Relaxed point defects in Hf2AlN (P63/mmc)

Each is one defect in a periodic cell, named by the atoms that it adds and removes. Nearby atoms may have rearranged, and its site needn't be the most stable one. Unless it was free, the lattice is the bulk crystal's, which may come from another functional.

Cl in place of one N atom (Al18ClHf36N17), relaxed in r2SCAN:
72
Lattice="-9.5523 0 0 4.7761 -8.2725 0 0 0 14.2382" pbc="T T T"
Cl -4.773 -8.271 0.001
N -1.582 -8.27 0.001
N 1.59 -8.271 0.001
N -6.368 -5.508 0.001
N -3.177 -5.508 0.001
N -7.954 -2.761 0.001
N -4.772 -2.755 0.009
N -1.592 -2.761 0.001
Hf 0.004 -7.346 1.288
Hf -4.773 -4.587 1.281
Hf -1.584 -4.596 1.288
Hf 1.591 -4.597 1.289
Hf -6.359 -1.84 1.281
Hf -3.187 -1.84 1.281
Hf -3.059 -7.281 1.378
Hf 3.067 -7.281 1.377
Hf 0.004 -1.976 1.377
Al -4.772 -6.403 3.578
Al -1.54 -6.404 3.595
Al 1.549 -6.405 3.595
Al -6.365 -3.675 3.566
Al -3.18 -3.676 3.566
Al 0.004 -3.729 3.595
Al -7.931 -0.931 3.578
Al -4.773 -0.916 3.566
Al -1.616 -0.933 3.578
Hf -3.181 -7.352 5.836
Hf 3.187 -7.352 5.837
Hf -4.773 -4.593 5.847
Hf -6.364 -1.837 5.847
Hf -3.182 -1.837 5.847
Hf 0.003 -1.836 5.837
Hf 0.003 -7.353 5.851
Hf -1.59 -4.593 5.851
Hf 1.596 -4.594 5.851
N -4.773 -8.271 7.12
N -1.595 -8.271 7.12
N 1.602 -8.271 7.12
N -6.362 -5.519 7.12
N -3.184 -5.518 7.12
N 0.003 -5.513 7.121
N -7.96 -2.75 7.12
N -4.773 -2.756 7.12
N -1.586 -2.75 7.12
Hf -4.773 -6.432 8.404
Hf -1.588 -6.432 8.393
Hf 1.594 -6.432 8.394
Hf -6.366 -3.675 8.39
Hf -3.18 -3.675 8.39
Hf 0.003 -3.676 8.394
Hf -7.957 -0.917 8.404
Hf -4.773 -0.916 8.39
Hf -1.589 -0.917 8.404
Al -4.773 -4.538 10.646
Al -6.316 -1.864 10.646
Al -3.228 -1.864 10.646
Al 0.003 -7.353 10.675
Al -3.156 -7.337 10.663
Al 3.161 -7.334 10.663
Al -1.59 -4.593 10.675
Al 1.596 -4.593 10.675
Al 0.005 -1.868 10.663
Hf -4.772 -6.292 12.862
Hf -7.835 -0.987 12.862
Hf -1.71 -0.987 12.863
Hf -1.583 -6.429 12.961
Hf 1.59 -6.428 12.96
Hf -6.36 -3.672 12.952
Hf -3.185 -3.672 12.953
Hf 0.004 -3.681 12.96
Hf -4.772 -0.923 12.953
N 0.004 -5.513 14.232
